Relaxed crystal structures

KTlCl2 (P4/mmm), relaxed in r2SCAN+rVV10:
{"group": "P4/mmm", "cell": {"a": 5.326, "c": 3.766}, "sites": [["Tl", "1a", 0, 0, 0], ["K", "1c", 0.5, 0.5, 0], ["Cl", "2e", 0, 0.5, 0.5]]}

KTlCl2 (P4/mmm), relaxed in r2SCAN+rVV10:
{"group": "P4/mmm", "cell": {"a": 3.758, "c": 7.556}, "sites": [["Tl", "1a", 0, 0, 0], ["K", "1b", 0, 0, 0.5], ["Cl", "2h", 0.5, 0.5, 0.2577]]}

Tl2ZnCl4 (I-42m), relaxed in r2SCAN:
{"group": "I-42m", "cell": {"a": 7.621, "c": 7.118}, "sites": [["Zn", "2a", 0, 0, 0], ["Tl", "4c", 0, 0.5, 0], ["Cl", "8i", 0.168, 0.168, 0.1958]]}

Tl2MgCl4 (I-42m), relaxed in r2SCAN+rVV10:
{"group": "I-42m", "cell": {"a": 7.596, "c": 6.898}, "sites": [["Mg", "2a", 0, 0, 0], ["Tl", "4c", 0, 0.5, 0], ["Cl", "8i", 0.1729, 0.1729, 0.2092]]}

Tl2BeCl4 (I-42m), relaxed in r2SCAN+rVV10:
{"group": "I-42m", "cell": {"a": 7.489, "c": 6.689}, "sites": [["Be", "2a", 0, 0, 0], ["Tl", "4c", 0, 0.5, 0], ["Cl", "8i", 0.1533, 0.1533, 0.1861]]}

Tl2SrCl4 (P4/mmm), relaxed in r2SCAN+rVV10:
{"group": "P4/mmm", "cell": {"a": 5.056, "c": 7.56}, "sites": [["Sr", "1a", 0, 0, 0], ["Tl", "1b", 0, 0, 0.5], ["Tl", "1d", 0.5, 0.5, 0.5], ["Cl", "4i", 0, 0.5, 0.2307]]}

Tl2BaCl4 (P4/mmm), relaxed in r2SCAN+rVV10:
{"group": "P4/mmm", "cell": {"a": 5.187, "c": 7.68}, "sites": [["Ba", "1a", 0, 0, 0], ["Tl", "1b", 0, 0, 0.5], ["Tl", "1d", 0.5, 0.5, 0.5], ["Cl", "4i", 0, 0.5, 0.2423]]}

Tl2BaCl4 (I4/mmm), relaxed in r2SCAN+rVV10:
{"group": "I4/mmm", "cell": {"a": 5.208, "c": 30.717}, "sites": [["Tl", "2a", 0, 0, 0], ["Tl", "2b", 0, 0, 0.5], ["Tl", "4e", 0, 0, 0.2643], ["Ba", "4e", 0, 0, 0.1249], ["Cl", "8g", 0, 0.5, 0.0642], ["Cl", "8g", 0, 0.5, 0.1837]]}

Tl2SrCl4 (P4/mmm), relaxed in r2SCAN:
{"group": "P4/mmm", "cell": {"a": 5.111, "c": 23.269}, "sites": [["Tl", "1a", 0, 0, 0], ["Tl", "1c", 0.5, 0.5, 0], ["Tl", "2g", 0, 0, 0.3563], ["Tl", "2h", 0.5, 0.5, 0.3071], ["Sr", "2g", 0, 0, 0.1643], ["Sr", "1d", 0.5, 0.5, 0.5], ["Cl", "4i", 0, 0.5, 0.0879], ["Cl", "4i", 0, 0.5, 0.2373], ["Cl", "4i", 0, 0.5, 0.4261]]}

Tl2BaCl4 (I4/mmm), relaxed in PBEsol:
{"group": "I4/mmm", "cell": {"a": 5.171, "c": 30.575}, "sites": [["Tl", "2a", 0, 0, 0], ["Tl", "2b", 0, 0, 0.5], ["Tl", "4e", 0, 0, 0.2658], ["Ba", "4e", 0, 0, 0.1245], ["Cl", "8g", 0, 0.5, 0.064], ["Cl", "8g", 0, 0.5, 0.1829]]}

Tl3BaCl5 (I4/mmm), relaxed in r2SCAN:
{"group": "I4/mmm", "cell": {"a": 5.287, "c": 39.095}, "sites": [["Tl", "2a", 0, 0, 0], ["Tl", "2b", 0, 0, 0.5], ["Tl", "4e", 0, 0, 0.209], ["Tl", "4e", 0, 0, 0.3142], ["Ba", "4e", 0, 0, 0.0987], ["Cl", "8g", 0, 0.5, 0.0506], ["Cl", "8g", 0, 0.5, 0.145], ["Cl", "4d", 0, 0.5, 0.25]]}

Tl3BaCl5 (I4/mmm), relaxed in r2SCAN+rVV10:
{"group": "I4/mmm", "cell": {"a": 5.234, "c": 38.506}, "sites": [["Tl", "2a", 0, 0, 0], ["Tl", "2b", 0, 0, 0.5], ["Tl", "4e", 0, 0, 0.2075], ["Tl", "4e", 0, 0, 0.3115], ["Ba", "4e", 0, 0, 0.0993], ["Cl", "8g", 0, 0.5, 0.051], ["Cl", "8g", 0, 0.5, 0.1461], ["Cl", "4d", 0, 0.5, 0.25]]}

Tl3BaCl5 (P212121), relaxed in r2SCAN+rVV10:
{"group": "P2_12_12_1", "cell": {"a": 8.38, "b": 8.514, "c": 15.052}, "sites": [["Ba", "4a", 0.051, 0.0102, 0.3026], ["Tl", "4a", 0.7597, 0.3028, 0.952], ["Tl", "4a", 0.1084, 0.3385, 0.4855], ["Tl", "4a", 0.0674, 0.3755, 0.79], ["Cl", "4a", 0.7917, 0.3022, 0.343], ["Cl", "4a", 0.1036, 1.0314, 0.8899], ["Cl", "4a", 0.9324, 0.9983, 0.4978], ["Cl", "4a", 0.7393, 0.1848, 0.7377], ["Cl", "4a", 0.9155, 0.1583, 0.1259]]}

Tl3BaCl5 (P4/nmm), relaxed in r2SCAN+rVV10:
{"group": "P4/nmm", "origin": 1, "cell": {"a": 5.254, "c": 19.217}, "sites": [["Tl", "2c", 0, 0.5, 0.9774], ["Tl", "2c", 0, 0.5, 0.415], ["Tl", "2c", 0, 0.5, 0.6224], ["Ba", "2c", 0, 0.5, 0.1987], ["Cl", "4f", 0, 0, 0.1049], ["Cl", "4f", 0, 0, 0.2929], ["Cl", "2b", 0, 0, 0.5]]}
